Relaxed structures: LiCN4H2O

In a sheet of LiCN4H2O, one C atom in 4 was replaced by B or Si. All runs used one cell of 36 atoms, in which the atoms and the in-plane lattice relaxed.

A sheet of LiCN4H2O, relaxed in HSE06:
36
Lattice="2.1012 7.0993 0 -7.0094 0.0912 0 0 0 19.9996" pbc="T T F"
H 0.813 5.41 6.556
H -2.692 5.456 6.556
O 0.804 5.305 7.508
O -2.701 5.35 7.508
H 0.587 4.328 7.691
H -2.918 4.374 7.691
N -3.051 1.747 7.775
N 0.454 1.701 7.775
N -3.38 2.922 8.281
N 0.124 2.876 8.281
Li -4.427 6.004 8.429
Li -0.923 5.958 8.429
N -3.217 0.841 8.685
N -6.722 0.886 8.685
C -0.257 2.637 9.536
C -3.762 2.683 9.536
N -0.153 1.345 9.813
N -3.658 1.39 9.813
N -0.827 4.941 10.186
N -4.332 4.986 10.186
C -0.723 3.648 10.464
C -4.227 3.693 10.464
N -4.772 5.536 11.315
N -1.267 5.49 11.315
Li -0.058 0.327 11.571
Li -3.562 0.372 11.571
N -1.104 3.409 11.718
N -4.609 3.455 11.718
N -4.938 4.63 12.224
N -1.434 4.584 12.224
H -5.071 2.003 12.309
H -1.567 1.957 12.309
O -5.289 1.026 12.491
O -1.784 0.981 12.491
H -5.297 0.921 13.444
H -1.793 0.875 13.444

A sheet of LiCN4H2O, relaxed in PBEsol:
36
Lattice="2.0003 7.0878 0 -6.856 0.1439 0 0 0 19.9996" pbc="T T F"
H -2.648 5.444 6.549
H 0.78 5.372 6.549
O 0.769 5.284 7.516
O -2.659 5.356 7.516
H -2.882 4.343 7.722
H 0.546 4.271 7.722
N -2.925 1.785 7.775
N -6.353 1.857 7.775
N 0.155 2.891 8.287
N -3.273 2.963 8.287
Li -4.347 6.04 8.413
Li -0.919 5.968 8.413
N -6.542 0.938 8.687
N -3.114 0.866 8.687
C -0.26 2.646 9.54
C -3.688 2.718 9.54
N -0.158 1.342 9.815
N -3.586 1.414 9.815
N -4.277 5.027 10.184
N -0.849 4.955 10.184
C -4.175 3.723 10.459
C -0.747 3.651 10.459
N -1.321 5.503 11.312
N -4.749 5.575 11.312
Li -0.088 0.328 11.586
Li -3.516 0.4 11.586
N -1.162 3.406 11.713
N -4.59 3.478 11.713
N -1.51 4.583 12.224
N -4.938 4.655 12.224
H -1.553 2.026 12.277
H -4.981 2.098 12.277
O -1.776 1.013 12.484
O -5.204 1.085 12.484
H -1.787 0.925 13.45
H -5.215 0.997 13.45

A sheet of LiCN4H2O, relaxed in r2SCAN:
36
Lattice="2.0275 7.1105 0 -6.8066 0.1041 0 0 0 19.9996" pbc="T T F"
H -2.583 5.435 6.54
H 0.82 5.383 6.54
O -2.59 5.348 7.497
O 0.813 5.296 7.497
H 0.593 4.312 7.696
H -2.811 4.364 7.696
N 0.485 1.701 7.775
N -2.918 1.753 7.775
N -3.254 2.936 8.283
N 0.149 2.884 8.283
Li -4.276 6.023 8.418
Li -0.872 5.971 8.418
N -3.099 0.841 8.691
N -6.503 0.893 8.691
C -0.248 2.644 9.539
C -3.651 2.697 9.539
N -0.152 1.346 9.823
N -3.555 1.398 9.823
N -4.214 5.007 10.177
N -0.811 4.955 10.177
C -4.118 3.708 10.46
C -0.715 3.656 10.46
N -1.267 5.512 11.309
N -4.67 5.564 11.309
Li -0.091 0.33 11.582
Li -3.494 0.382 11.582
N -1.112 3.416 11.717
N -4.515 3.468 11.717
N -1.448 4.6 12.224
N -4.852 4.652 12.224
H -4.959 2.04 12.303
H -1.556 1.988 12.303
O -1.776 1.005 12.503
O -5.18 1.057 12.503
H -1.784 0.918 13.459
H -5.187 0.97 13.459

A sheet of LiCN4H2O, relaxed in r2SCAN+D4:
36
Lattice="1.9933 7.0892 0 -6.7335 0.116 0 0 0 19.9996" pbc="T T F"
H -2.563 5.425 6.535
H 0.804 5.368 6.535
O -2.569 5.336 7.491
O 0.798 5.278 7.491
H 0.577 4.293 7.691
H -2.79 4.351 7.691
N -2.89 1.747 7.776
N -6.257 1.805 7.776
N -3.226 2.931 8.281
N 0.141 2.873 8.281
Li -4.236 6.013 8.416
Li -0.869 5.955 8.416
N -3.067 0.837 8.695
N -6.434 0.895 8.695
C -0.251 2.637 9.54
C -3.617 2.695 9.54
N -0.152 1.339 9.827
N -3.519 1.397 9.827
N -0.812 4.947 10.173
N -4.178 5.005 10.173
C -0.713 3.65 10.46
C -4.08 3.708 10.46
N -1.264 5.507 11.305
N -4.63 5.565 11.305
Li -0.094 0.332 11.583
Li -3.461 0.39 11.583
N -1.104 3.413 11.718
N -4.471 3.471 11.718
N -1.44 4.598 12.224
N -4.807 4.656 12.224
H -1.541 1.993 12.309
H -4.907 2.051 12.309
O -1.762 1.009 12.508
O -5.129 1.067 12.508
H -1.767 0.919 13.464
H -5.134 0.977 13.464

B substituting for C in a sheet of LiCN4H2O, 1 in 4, spin-polarized, relaxed in HSE06:
36
Lattice="2.0771 7.1443 0 -7.0078 0.1175 0 0 0 19.9996" pbc="T T F"
H -2.727 5.479 6.573
H 0.849 5.453 6.562
O -2.726 5.358 7.525
O 0.827 5.355 7.516
N -2.992 1.725 7.711
H -2.926 4.37 7.685
H 0.618 4.379 7.702
N 0.491 1.757 7.795
N -3.325 2.888 8.223
N 0.147 2.928 8.299
Li -0.923 5.971 8.404
Li -4.412 6.119 8.458
N -3.177 0.805 8.615
N -6.693 0.964 8.699
C -3.734 2.654 9.481
C -0.254 2.684 9.546
N -3.631 1.345 9.733
N -0.146 1.39 9.822
N -0.844 4.984 10.184
N -4.389 5.141 10.232
B -4.252 3.71 10.46
C -0.747 3.691 10.464
N -1.31 5.535 11.302
N -4.806 5.636 11.331
Li -3.599 0.385 11.524
Li -0.072 0.368 11.582
N -1.159 3.452 11.709
N -4.706 3.508 11.833
N -1.499 4.628 12.207
H -1.616 1.987 12.291
N -5.004 4.647 12.307
H -5.101 2.064 12.388
O -1.821 1.009 12.468
O -5.295 1.061 12.5
H -5.289 0.881 13.441
H -1.848 0.905 13.421

B substituting for C in a sheet of LiCN4H2O, 1 in 4, spin-polarized, relaxed in PBEsol:
36
Lattice="1.921 7.0975 0 -6.8755 0.2287 0 0 0 19.9996" pbc="T T F"
H 0.778 5.419 6.558
H -2.735 5.53 6.574
O 0.75 5.337 7.525
O -2.735 5.403 7.537
N -2.881 1.802 7.704
H 0.544 4.324 7.737
H -2.931 4.373 7.702
N -6.336 2.003 7.811
N -3.251 2.96 8.219
N 0.165 2.943 8.316
Li -0.958 5.982 8.396
Li -4.387 6.183 8.453
N -3.073 0.866 8.615
N -6.525 1.079 8.722
C -3.687 2.717 9.478
C -0.264 2.693 9.566
N -3.564 1.398 9.729
N -0.146 1.389 9.841
N -0.916 4.992 10.18
N -4.408 5.193 10.223
B -4.25 3.757 10.444
C -0.8 3.691 10.465
N -1.434 5.538 11.289
N -4.868 5.681 11.32
Li -3.583 0.437 11.539
Li -0.116 0.35 11.608
N -1.251 3.444 11.705
N -4.735 3.537 11.807
N -1.637 4.618 12.199
H -1.624 2.047 12.264
H -5.049 2.19 12.348
N -5.077 4.67 12.297
O -1.832 1.032 12.46
O -5.239 1.133 12.489
H -1.867 0.943 13.426
H -5.231 0.967 13.446

B substituting for C in a sheet of LiCN4H2O, 1 in 4, spin-polarized, relaxed in r2SCAN:
36
Lattice="1.9967 7.1458 0 -6.8239 0.1429 0 0 0 19.9996" pbc="T T F"
H 0.865 5.434 6.554
H -2.65 5.494 6.571
O 0.834 5.35 7.512
O -2.633 5.372 7.524
N -2.871 1.744 7.703
H -2.836 4.374 7.688
H 0.62 4.367 7.709
N -6.308 1.903 7.796
N -3.217 2.911 8.22
N 0.162 2.938 8.301
Li -0.881 5.983 8.396
Li -4.281 6.143 8.46
N -3.063 0.815 8.614
N -6.494 0.986 8.707
C -3.636 2.673 9.481
C -0.251 2.692 9.552
N -3.532 1.358 9.736
N -0.147 1.393 9.833
N -0.839 4.998 10.176
N -4.296 5.159 10.228
B -4.161 3.724 10.456
C -0.748 3.699 10.462
N -1.32 5.556 11.298
N -4.733 5.662 11.322
Li -3.539 0.401 11.53
Li -0.111 0.363 11.592
N -1.174 3.459 11.709
N -4.632 3.515 11.826
N -1.521 4.643 12.209
H -1.612 2.014 12.286
N -4.947 4.649 12.313
H -5.003 2.095 12.378
O -1.821 1.029 12.475
O -5.199 1.08 12.5
H -5.189 0.908 13.446
H -1.851 0.938 13.431

B substituting for C in a sheet of LiCN4H2O, 1 in 4, spin-polarized, relaxed in r2SCAN+D4:
36
Lattice="1.9589 7.1237 0 -6.7395 0.1552 0 0 0 19.9996" pbc="T T F"
H 0.827 5.419 6.545
H -2.623 5.478 6.561
O 0.807 5.329 7.501
O -2.614 5.353 7.513
N -2.855 1.729 7.699
H 0.591 4.345 7.698
H -2.82 4.355 7.676
N -6.249 1.902 7.792
N -3.197 2.899 8.213
N 0.14 2.925 8.296
Li -0.887 5.961 8.396
Li -4.243 6.13 8.451
N -3.036 0.806 8.618
N -6.423 0.988 8.709
C -3.602 2.669 9.48
C -0.26 2.683 9.552
N -3.494 1.356 9.741
N -0.15 1.386 9.837
N -0.838 4.99 10.175
N -4.249 5.157 10.218
B -4.115 3.725 10.453
C -0.745 3.693 10.464
N -1.303 5.553 11.3
N -4.674 5.668 11.314
Li -3.488 0.413 11.536
Li -0.103 0.37 11.595
N -1.156 3.457 11.717
N -4.568 3.524 11.829
N -1.494 4.644 12.218
H -1.583 2.022 12.299
N -4.876 4.662 12.314
H -4.933 2.112 12.388
O -1.792 1.035 12.486
O -5.128 1.095 12.511
H -1.818 0.94 13.441
H -5.118 0.921 13.456

Si substituting for C in a sheet of LiCN4H2O, 1 in 4, relaxed in HSE06:
36
Lattice="2.0341 7.2313 0 -7.0781 0.1782 0 0 0 19.9996" pbc="T T F"
H 0.866 5.505 6.56
H -2.854 5.63 6.599
O -2.822 5.419 7.534
O 0.824 5.422 7.514
N -2.996 1.64 7.57
H -2.979 4.428 7.6
H 0.629 4.447 7.711
N 0.502 1.823 7.813
N -3.303 2.817 8.08
N 0.155 2.996 8.313
Li -0.951 5.986 8.374
N -3.175 0.729 8.478
Li -4.541 6.321 8.552
N -6.773 1.09 8.711
C -3.679 2.574 9.341
N -3.599 1.274 9.61
C -0.272 2.75 9.555
N -0.176 1.454 9.828
N -0.867 5.057 10.166
N -4.488 5.45 10.32
Si -4.272 3.818 10.525
C -0.783 3.765 10.458
N -1.345 5.621 11.272
Li -3.657 0.381 11.481
N -4.999 5.829 11.528
Li -0.118 0.402 11.611
N -1.223 3.538 11.697
N -4.875 3.656 12.073
N -1.554 4.724 12.182
H -1.692 2.049 12.284
O -1.901 1.074 12.442
N -5.196 4.918 12.422
O -5.353 1.131 12.484
H -5.227 2.149 12.521
H -5.346 0.815 13.39
H -1.948 0.957 13.393

Si substituting for C in a sheet of LiCN4H2O, 1 in 4, relaxed in r2SCAN:
36
Lattice="1.9763 7.2362 0 -6.8968 0.1839 0 0 0 19.9996" pbc="T T F"
H 0.876 5.487 6.549
H -2.77 5.618 6.605
O -2.733 5.417 7.545
O 0.832 5.416 7.506
N -2.878 1.647 7.559
H -2.887 4.417 7.614
H 0.631 4.434 7.711
N -6.382 2.009 7.798
N -3.193 2.831 8.075
N 0.163 3.004 8.305
Li -0.911 5.988 8.366
N -3.064 0.727 8.471
Li -4.401 6.321 8.54
N -6.582 1.09 8.702
C -3.584 2.583 9.338
N -3.504 1.276 9.609
C -0.264 2.755 9.553
N -0.172 1.452 9.828
N -0.845 5.067 10.161
N -4.382 5.463 10.323
Si -4.173 3.821 10.524
C -0.766 3.769 10.457
N -1.321 5.638 11.278
Li -3.592 0.396 11.485
N -4.904 5.838 11.542
Li -0.139 0.404 11.614
N -1.201 3.541 11.704
N -4.778 3.646 12.076
N -1.533 4.736 12.195
H -1.667 2.073 12.282
O -1.884 1.093 12.443
N -5.107 4.913 12.437
O -5.252 1.141 12.485
H -5.124 2.172 12.518
H -5.239 0.832 13.396
H -1.935 0.986 13.397

Si substituting for C in a sheet of LiCN4H2O, 1 in 4, relaxed in r2SCAN+D4:
36
Lattice="1.9474 7.2163 0 -6.8229 0.1909 0 0 0 19.9996" pbc="T T F"
H 0.867 5.488 6.547
H -2.736 5.606 6.61
O -2.702 5.397 7.548
O 0.827 5.406 7.503
N -2.85 1.636 7.561
H -2.859 4.396 7.612
H 0.627 4.421 7.705
N -6.313 2.009 7.795
N -3.165 2.82 8.077
N 0.158 2.997 8.302
Li -0.901 5.968 8.37
N -3.034 0.718 8.474
Li -4.347 6.31 8.537
N -6.511 1.09 8.699
C -3.551 2.573 9.341
N -3.47 1.268 9.613
C -0.265 2.749 9.552
N -0.17 1.447 9.827
N -0.837 5.061 10.163
N -4.336 5.454 10.319
Si -4.13 3.814 10.527
C -0.76 3.763 10.458
N -1.311 5.632 11.281
Li -3.562 0.401 11.486
N -4.855 5.839 11.536
Li -0.147 0.409 11.607
N -1.196 3.534 11.704
N -4.735 3.649 12.081
N -1.524 4.73 12.198
H -1.658 2.079 12.283
O -1.871 1.095 12.442
N -5.058 4.919 12.437
O -5.205 1.148 12.485
H -5.078 2.18 12.526
H -5.197 0.827 13.392
H -1.919 0.981 13.395
